Relaxed surfaces of BrCsK8 (I4/mmm)

Miller indices refer to the conventional cell with roughly a = 5.1 Å, c = 51.5 Å. A slab's termination, or an adsorbate's site, needn't be the most stable one. Unless it was free, the lattice is the bulk crystal's, which may come from another functional.

A (001) slab (1 Br, 1 Cs and 8 K atoms), relaxed in r2SCAN+rVV10 with the first 5 atoms held:
10
Lattice="5.1459 0 0 0 5.1459 0 0 0 39.3371" pbc="T T F"
K 0 0 13.808
K 2.573 2.573 16.607
K 0 0 19.415
K 2.573 2.573 22.213
K 0 0 25.011
K 0 0 8.018
K 2.573 2.573 10.965
K 2.573 2.573 27.873
Cs 0 0 31.139
Br 2.573 2.573 31.162

A (001) slab (1 Br, 1 Cs and 8 K atoms), relaxed in r2SCAN+rVV10 with the first 6 atoms held:
10
Lattice="5.1459 0 0 0 5.1459 0 0 0 39.8546" pbc="T T F"
K 0 0 13.796
K 2.573 2.573 16.595
K 0 0 19.393
K 2.573 2.573 22.213
Cs 0 0 25.529
Br 2.573 2.573 25.529
K 0 0 8.006
K 2.573 2.573 10.94
K 2.573 2.573 28.843
K 0 0 31.73

A (110) slab (3 Br, 3 Cs and 24 K atoms), relaxed in r2SCAN+rVV10:
30
Lattice="7.2774 0 0 -3.6387 26.2725 0 0 0 23.6574" pbc="T T F"
Br 0 0 8.218
Cs 3.639 0 8.228
K 3.639 6.163 8.198
K 0 8.961 8.169
K 3.639 11.736 8.191
K 0 14.537 8.191
K 3.639 17.312 8.169
K 0 20.11 8.198
K 0 3.281 8.259
K 3.639 22.992 8.259
Cs 0 0 11.829
Br 3.639 0 11.829
K 3.638 3.327 11.829
K 0 6.17 11.829
K 3.639 8.973 11.829
K 0 11.732 11.829
K 3.639 14.541 11.829
K 0 17.3 11.829
K 3.639 20.103 11.829
K 0 22.946 11.829
Br 0 0 15.439
Cs 3.639 0 15.43
K 0 3.281 15.398
K 3.639 22.992 15.398
K 3.639 6.163 15.46
K 0 8.961 15.489
K 3.639 11.736 15.466
K 0 14.537 15.466
K 3.639 17.312 15.489
K 0 20.11 15.46

A (107) slab (6 Br, 6 Cs and 48 K atoms), relaxed in r2SCAN+rVV10:
60
Lattice="10.2918 0 0 -2.573 31.8533 0 0 0 29.113" pbc="T T F"
K 2.553 17.774 8.69
K 7.739 17.773 8.688
K 0 13.879 8.795
K 5.144 13.901 8.862
Cs 0 22.236 8.851
K 2.6 9.991 9.111
K 7.689 9.998 9.108
K -0.012 6.301 10.253
K 5.154 6.285 10.264
Br 2.476 20.426 10.569
Br 7.817 20.424 10.567
K 7.729 2.437 10.654
K 2.558 2.472 10.668
K 2.538 30.473 11.049
K 7.749 30.463 11.031
K 5.142 26.666 11.378
K -0.002 26.596 11.485
K 2.554 14.648 12.526
K 7.738 14.649 12.525
Cs 5.146 18.88 12.47
Cs 0 18.874 12.626
K 7.626 22.978 12.646
K -0.001 10.785 12.726
K 2.661 22.979 12.65
K 5.147 10.803 12.81
K 2.567 7.127 13.96
K 7.725 7.135 13.966
K -0.011 3.311 14.392
K 5.157 3.291 14.353
Br 2.573 17.305 14.557
Br 7.719 17.305 14.557
K 5.157 31.299 14.721
K -0.012 31.319 14.76
K 7.713 27.475 15.147
K 2.578 27.483 15.153
K -0.001 23.807 16.303
K 5.147 23.825 16.387
K 2.485 11.631 16.463
K 7.812 11.632 16.467
Cs 5.146 15.736 16.487
Cs 0 15.73 16.643
K 2.592 19.962 16.587
K 7.7 19.961 16.588
K 5.148 8.014 17.628
K 0.004 7.944 17.735
K 2.608 4.137 18.064
K 7.688 4.147 18.082
K 5.16 0.284 18.446
K -0.01 0.32 18.459
Br 2.67 14.184 18.544
Br 7.621 14.186 18.546
K -0.008 28.325 18.849
K 5.158 28.309 18.86
K 2.546 24.619 20.002
K 7.748 24.612 20.005
Cs 5.146 12.374 20.262
K 0.002 20.709 20.251
K 5.146 20.731 20.318
K 2.593 16.836 20.423
K 7.698 16.837 20.425

A (112) slab (3 Br, 3 Cs and 24 K atoms), relaxed in r2SCAN+rVV10 with the first 10 atoms held:
30
Lattice="7.2774 0 0 0 26.5233 0 0 0 26.7381" pbc="T T F"
K 3.639 2.785 11.794
K 0 5.579 12.181
K 3.639 8.35 12.565
K 0 11.122 12.949
K 3.639 13.903 13.334
K 0 16.676 13.718
K 3.639 19.447 14.102
K 0 22.241 14.489
Br 0 25.525 14.944
Cs 3.639 25.525 14.944
K 0 3.681 8.26
K 3.639 6.374 8.572
K 0 8.961 8.94
K 3.639 11.664 9.357
K 0 14.433 9.743
K 3.639 17.173 10.096
K 0 19.927 10.493
K 3.639 22.774 10.937
Cs 0 25.986 11.302
Br 3.639 25.99 11.408
K 0 2.323 15.2
K 3.639 5.097 15.832
K 0 7.851 16.194
K 3.639 10.602 16.548
K 0 13.389 16.93
K 3.639 16.12 17.344
K 0 18.833 17.694
K 3.639 21.617 18.006
Br 3.639 24.764 18.415
Cs 0 24.942 18.514

A (105) slab (6 Br, 6 Cs and 48 K atoms), relaxed in r2SCAN+rVV10:
60
Lattice="10.2918 0 0 -2.573 29.2532 0 0 0 30.2448" pbc="T T F"
Cs 0 24.218 8.736
K 7.716 7.607 8.95
K 2.573 7.626 8.951
K 2.549 19.812 9.331
K 7.741 19.812 9.329
K 0.014 3.77 9.665
K 5.129 3.768 9.677
K -0.002 15.921 9.93
K 5.146 15.941 9.998
K 5.145 29.16 10.404
K -0.002 29.125 10.518
K 2.587 12.012 10.686
K 7.704 12.001 10.675
Br 2.479 22.752 10.738
Br 7.812 22.75 10.737
K 7.634 25.635 12.35
K 2.656 25.636 12.354
K -0.003 8.624 12.637
K 5.146 8.636 12.659
Cs 5.146 21.515 12.857
Cs 0 21.527 13.01
K 2.567 4.843 13.295
K 7.724 4.848 13.278
K 2.551 17.271 13.511
K 7.74 17.272 13.511
K -0.023 1.053 14.046
K 5.169 1.058 14.047
K -0.004 13.455 14.217
K 5.149 13.464 14.287
Br 2.573 20.201 15.122
Br 7.719 20.201 15.122
K -0.003 26.938 15.957
K 5.15 26.947 16.028
K 2.55 10.09 16.198
K 7.742 10.095 16.198
K 2.595 23.131 16.734
K 7.698 23.13 16.734
K 5.152 6.306 16.95
K -0.005 6.301 16.967
Cs 5.146 18.875 17.235
Cs 0 18.887 17.388
K 2.573 2.513 17.586
K 7.721 2.525 17.608
K 2.49 14.766 17.891
K 7.803 14.767 17.895
Br 2.666 17.65 19.507
Br 7.625 17.652 19.508
K 2.559 28.39 19.559
K 7.733 28.401 19.569
K 5.148 11.277 19.726
K 0.001 11.242 19.841
K 0 24.461 20.246
K 5.148 24.481 20.315
K 2.59 7.381 20.567
K 7.705 7.379 20.58
K 2.597 20.59 20.914
K 7.697 20.59 20.916
K 0.003 3.542 21.295
K 5.146 3.523 21.294
Cs 5.146 16.184 21.509

A (109) slab (3 Br, 3 Cs and 24 K atoms), relaxed in r2SCAN+rVV10 with the first 10 atoms held:
30
Lattice="5.1459 0 0 -2.573 35.0211 0 0 0 26.293" pbc="T T F"
K 2.573 29.712 12.116
K 0 33.529 12.05
K 0 25.912 12.196
Cs 0 2.696 12.312
K 0 18.303 12.349
K 2.573 22.111 12.275
K 2.573 14.502 12.429
K 0 10.702 12.509
K 2.573 6.885 12.574
Br 2.573 0.995 14.243
K 2.573 1.899 8.224
K 2.573 33.177 8.278
K 2.573 25.604 8.437
K 0 29.398 8.355
Cs 0 6.113 8.525
K 0 21.85 8.509
K 2.573 18.067 8.598
K 0 14.259 8.658
K 2.573 10.467 8.773
Br 2.573 4.412 10.381
K 2.573 25.994 15.904
K 0 22.248 16.044
K 0 29.904 16.01
K 2.573 18.496 16.105
K 2.573 3.582 16.237
K 0 14.762 16.188
K 2.573 11.037 16.283
Cs 2.573 34.363 16.336
K 0 7.286 16.352
Br 0 32.53 17.555

A (103) slab (6 Br, 6 Cs and 48 K atoms), relaxed in r2SCAN+rVV10:
60
Lattice="10.2918 0 0 -2.573 27.3829 0 0 0 31.1917" pbc="T T F"
K 0.02 7.747 8.359
K 5.127 7.746 8.352
Cs 0.003 25.743 8.548
K 2.576 3.794 9.54
K 7.718 3.902 9.473
K 0.003 12.542 9.608
K 5.143 12.549 9.59
K 2.546 21.565 9.966
K 7.748 21.566 9.967
Br 2.481 24.716 10.799
Br 7.813 24.719 10.798
K 0.001 17.7 11.055
K 5.146 17.739 11.123
K 5.249 0.498 11.717
K 10.191 0.499 11.72
K 7.713 9.28 11.739
K 2.58 9.286 11.754
K -0.011 5.551 12.883
K 5.157 5.55 12.887
K 2.586 14.354 13.001
K 7.706 14.354 12.995
Cs 5.147 23.992 13.158
Cs 0 24.038 13.302
K 2.547 19.86 14.434
K 7.745 19.861 14.433
K 2.573 2.278 14.995
K -0.003 11.184 14.997
K 5.148 11.188 15.012
K 7.72 2.323 15.073
Br 2.573 23.031 15.596
Br 7.719 23.031 15.596
K -0.001 16.357 16.118
K 2.57 7.491 16.18
K 7.721 7.495 16.194
K 5.146 16.401 16.196
K 2.599 26.203 16.758
K 7.693 26.202 16.759
Cs 5.146 22.025 17.89
Cs -0.001 22.071 18.034
K 0.013 4.326 18.196
K 5.133 4.325 18.191
K 2.562 13.129 18.305
K 7.73 13.128 18.309
K 5.139 9.393 19.438
K 0.006 9.399 19.453
K 2.47 18.182 19.474
K 7.82 18.181 19.472
K 2.573 0.941 20.069
K 7.718 0.98 20.137
Br 2.665 21.346 20.392
Br 7.625 21.344 20.393
K 2.6 24.498 21.226
K 7.69 24.496 21.225
K 2.576 6.13 21.601
K 7.716 6.138 21.584
K 0.001 14.778 21.719
K 5.143 14.885 21.652
Cs 5.143 20.319 22.644
K 2.592 10.933 22.84
K 7.699 10.932 22.833

A (101) slab (6 Br, 6 Cs and 48 K atoms), relaxed in r2SCAN+rVV10 with the first 26 atoms held:
60
Lattice="5.1459 0 0 0 52.7964 0 0 0 31.7443" pbc="T T F"
K 2.573 5.354 12.766
K 0 31.752 12.766
K 2.573 10.924 13.311
K 0 37.322 13.311
K 2.573 16.504 13.858
K 0 42.902 13.858
K 2.573 22.095 14.405
K 0 48.494 14.405
Br 2.573 25.395 14.729
Br 0 51.793 14.729
K 0 2.296 15.052
K 2.573 28.695 15.052
K 0 7.888 15.599
K 2.573 34.286 15.599
K 0 13.468 16.146
K 2.573 39.866 16.146
K 0 19.038 16.691
K 2.573 45.436 16.691
Cs 0 25.144 17.289
Cs 2.573 51.542 17.289
K 2.573 4.853 17.887
K 0 31.251 17.887
K 2.573 10.423 18.433
K 0 36.821 18.433
K 2.573 16.002 18.979
K 0 42.4 18.979
K 0 38.248 8.176
K 2.573 17.533 8.637
K 0 43.411 8.614
K 2.573 22.69 9.25
K 0 49.135 9.318
Br 2.573 25.841 9.748
Br 0 52.294 9.75
K 0 2.68 9.909
K 2.573 29.019 9.957
K 0 8.371 10.345
K 2.573 34.775 10.259
K 0 14.005 10.814
K 2.573 40.448 11.138
K 2.573 45.928 11.56
K 0 19.59 11.676
Cs 0 25.601 12.152
Cs 2.573 52.057 12.154
K 2.573 21.507 19.481
K 0 47.95 19.486
Br 2.573 24.815 19.865
Br 0 51.277 19.883
K 2.573 28.144 19.996
K 0 1.824 20.124
K 0 7.279 20.62
K 2.573 33.821 20.942
K 2.573 39.364 21.386
K 0 12.977 21.472
K 2.573 44.981 21.938
K 0 18.55 21.976
Cs 0 24.627 22.347
Cs 2.573 51.035 22.355
K 0 30.27 23.005
K 2.573 4.239 23.124
K 2.573 9.492 23.559

A (114) slab (6 Br, 6 Cs and 48 K atoms), relaxed in r2SCAN+rVV10 with the first 24 atoms held:
60
Lattice="7.2774 0 0 0 54.5236 0 0 0 26.9" pbc="T T F"
Br 0 26.29 11.697
Cs 3.639 26.29 11.697
Cs 0 53.552 11.697
Br 3.639 53.552 11.697
K 0 14.012 12.071
K 3.639 41.274 12.071
K 3.639 2.224 12.582
K 0 29.486 12.582
K 3.639 16.71 12.819
K 0 43.971 12.819
K 0 4.942 13.335
K 3.639 32.204 13.335
K 0 19.406 13.565
K 3.639 46.668 13.565
K 3.639 7.638 14.082
K 0 34.9 14.082
K 3.639 22.124 14.318
K 0 49.386 14.318
K 0 10.335 14.829
K 3.639 37.597 14.829
Cs 0 25.319 15.203
Br 3.639 25.319 15.203
Br 0 52.581 15.203
Cs 3.639 52.581 15.203
Cs 3.639 0.081 8.241
Br 0 0.214 8.359
K 3.639 15.013 8.721
K 0 42.304 8.706
K 0 3.288 9.167
K 3.639 30.835 9.185
K 0 17.821 9.311
K 3.639 45.103 9.311
K 3.639 5.985 9.84
K 0 33.432 9.856
K 3.639 20.387 10.038
K 0 47.659 9.981
K 0 8.677 10.461
K 3.639 36 10.465
K 0 23.152 10.844
K 3.639 50.292 10.984
K 3.639 11.239 11.391
K 0 38.522 11.394
K 3.639 13.108 15.509
K 0 40.349 15.506
K 3.639 28.579 15.916
K 0 1.196 16.056
K 0 15.671 16.439
K 3.639 42.872 16.435
K 3.639 3.96 16.862
K 0 31.212 16.919
K 0 45.44 17.044
K 3.639 18.363 17.06
K 0 6.526 17.589
K 3.639 33.769 17.589
K 0 21.06 17.733
K 3.639 48.036 17.715
K 3.639 9.335 18.179
K 0 36.567 18.194
Br 0 24.134 18.541
Cs 3.639 24.267 18.659

A (1 1 18) slab (5 Br, 5 Cs and 40 K atoms), relaxed in r2SCAN+rVV10:
50
Lattice="7.2774 0 0 0 41.9846 0 0 0 26.106" pbc="T T F"
Cs 0 35.562 8.284
K 0 16.692 8.449
K 0 21.28 8.435
K 0 30.365 8.382
K 0 25.85 8.544
Br 3.639 35.499 8.479
K 0 12.15 8.566
K 0 7.595 8.69
K 0 3.067 8.81
K 0 40.58 8.92
K 3.639 27.945 10.483
K 3.639 14.211 10.648
K 3.639 18.752 10.584
Br 0 32.79 10.607
K 3.639 23.335 10.722
K 3.639 37.782 10.722
K 3.639 9.648 10.783
Cs 3.639 32.856 10.759
K 3.639 5.074 10.916
K 3.639 0.484 11.014
K 0 15.913 12.874
K 0 20.53 12.883
K 0 11.34 12.993
K 0 25.096 12.97
K 0 6.761 13.113
Cs 0 30.043 13.053
Br 3.639 30.043 13.053
K 0 34.989 13.136
K 0 2.187 13.232
K 0 39.555 13.223
K 3.639 17.616 15.092
K 3.639 13.026 15.19
K 3.639 8.453 15.323
Cs 3.639 27.23 15.347
K 3.639 22.304 15.384
K 3.639 36.75 15.384
K 3.639 3.89 15.458
Br 0 27.295 15.499
K 3.639 41.333 15.522
K 3.639 32.14 15.623
K 0 19.506 17.186
K 0 15.034 17.296
K 0 10.505 17.416
K 0 5.95 17.54
Br 3.639 24.586 17.627
K 0 34.235 17.562
K 0 1.409 17.657
K 0 29.72 17.724
K 0 38.805 17.671
Cs 0 24.523 17.822

A (100) slab (5 Br, 5 Cs and 40 K atoms), relaxed in r2SCAN+rVV10:
50
Lattice="5.1459 0 0 0 52.545 0 0 0 26.6718" pbc="T T F"
K 0 20.243 8.037
K 0 32.302 8.037
K 0 8.961 8.11
K 0 14.486 8.123
K 0 38.059 8.123
K 0 43.584 8.11
K 0 3.18 8.171
K 0 49.365 8.171
Br 0 0 8.327
Cs 0 26.272 8.253
Cs 2.573 0 10.748
K 2.573 6.127 10.726
K 2.573 17.379 10.694
Br 2.573 26.272 10.749
K 2.573 35.166 10.694
K 2.573 46.418 10.726
K 2.573 11.727 10.824
K 2.573 22.907 10.801
K 2.573 29.638 10.801
K 2.573 40.818 10.824
Br 0 0 13.336
K 0 3.296 13.336
K 0 8.878 13.336
K 0 14.612 13.336
K 0 20.091 13.336
Cs 0 26.272 13.336
K 0 32.454 13.336
K 0 37.933 13.336
K 0 43.667 13.336
K 0 49.249 13.336
K 2.573 11.727 15.848
K 2.573 40.818 15.848
Cs 2.573 0 15.924
K 2.573 6.127 15.946
K 2.573 22.907 15.87
Br 2.573 26.272 15.923
K 2.573 29.638 15.87
K 2.573 46.418 15.946
K 2.573 17.379 15.978
K 2.573 35.166 15.978
Br 0 0 18.345
Cs 0 26.272 18.419
K 0 3.18 18.501
K 0 14.486 18.549
K 0 38.059 18.549
K 0 49.365 18.501
K 0 8.961 18.562
K 0 20.243 18.634
K 0 32.302 18.634
K 0 43.584 18.562

A (310) slab (7 Br, 7 Cs and 56 K atoms), relaxed in r2SCAN+rVV10:
70
Lattice="16.2728 0 0 8.1364 26.2725 0 0 0 26.1437" pbc="T T F"
Cs 8.24 0 8.249
K 7.95 6.154 8.205
K 16.037 8.943 8.168
K 7.896 11.673 8.217
K 16.032 14.6 8.217
K 7.9 17.329 8.168
K 16.087 20.118 8.205
Br 0.09 0 8.347
K 16.162 3.205 8.274
K 8.025 23.068 8.274
K 3.28 6.206 9.701
K 11.431 8.946 9.681
K 19.526 11.739 9.699
K 11.389 14.534 9.699
K 19.568 17.326 9.681
K 11.416 20.066 9.701
K 11.413 3.327 9.832
K 19.55 22.946 9.832
Cs 3.24 0 9.865
Br 11.337 0 9.857
Br 6.526 0 11.382
Cs 14.596 0 11.433
K 6.532 3.34 11.487
K 14.698 6.149 11.49
K 6.524 8.939 11.541
K 14.688 11.739 11.507
K 6.551 14.534 11.507
K 14.66 17.333 11.541
K 6.561 20.123 11.49
K 14.668 22.932 11.487
Br 1.627 0 13.072
Cs 9.764 0 13.072
K 1.627 3.345 13.072
K 9.764 6.194 13.072
K 17.9 8.958 13.072
K 9.764 11.702 13.072
K 17.9 14.571 13.072
K 9.764 17.314 13.072
K 17.9 20.078 13.072
K 9.764 22.928 13.072
K 13.004 8.939 14.603
K 4.84 11.739 14.637
K 12.976 14.534 14.637
K 21.14 17.333 14.603
Cs 4.932 0 14.711
K 12.996 3.34 14.657
K 4.83 6.149 14.654
K 12.966 20.123 14.654
K 21.132 22.932 14.657
Br 13.001 0 14.762
Cs 0.014 0 16.278
Br 8.19 0 16.287
K 8.114 3.327 16.311
K 16.25 22.946 16.311
K 16.247 6.206 16.443
K 16.275 11.739 16.444
K 8.138 14.534 16.444
K 8.111 20.066 16.443
K 8.096 8.946 16.463
K 16.232 17.326 16.463
Br 3.165 0 17.797
Cs 11.287 0 17.895
K 3.366 3.205 17.869
K 11.577 6.154 17.939
K 11.631 11.673 17.926
K 19.768 14.6 17.926
K 19.714 20.118 17.939
K 11.502 23.068 17.869
K 3.491 8.943 17.975
K 11.627 17.329 17.975

A (116) slab (4 Br, 4 Cs and 32 K atoms), relaxed in r2SCAN+rVV10:
40
Lattice="7.2774 0 0 0 28.4501 0 0 0 29.0048" pbc="T T F"
K 0 7.905 8.511
K 0 16.874 8.473
K 0 27.188 8.678
K 3.639 10.725 9.353
K 3.639 1.546 9.485
Br 0 19.961 9.501
Cs 3.639 20.178 9.481
K 0 12.905 10.641
K 0 3.845 10.71
K 0 23.002 10.76
K 3.639 6.524 11.458
K 3.639 15.595 11.451
K 3.639 25.767 11.585
Br 3.639 18.681 12.756
K 0 8.969 12.868
Cs 0 18.648 12.877
K 0 28.365 12.978
K 3.639 2.521 13.928
K 3.639 11.609 13.898
K 3.639 21.754 14.042
K 0 14.204 14.963
K 0 4.986 15.077
K 0 24.349 15.107
K 3.639 7.592 16.027
Cs 3.639 17.31 16.128
K 3.639 26.989 16.137
Br 0 17.277 16.249
K 0 10.191 17.42
K 0 0.984 17.547
K 0 20.363 17.554
K 3.639 12.956 18.244
K 3.639 3.663 18.295
K 3.639 23.053 18.364
K 0 5.962 19.52
Cs 0 15.779 19.523
Br 3.639 15.997 19.504
K 0 25.233 19.652
K 3.639 8.77 20.327
K 3.639 19.083 20.532
K 3.639 28.052 20.494
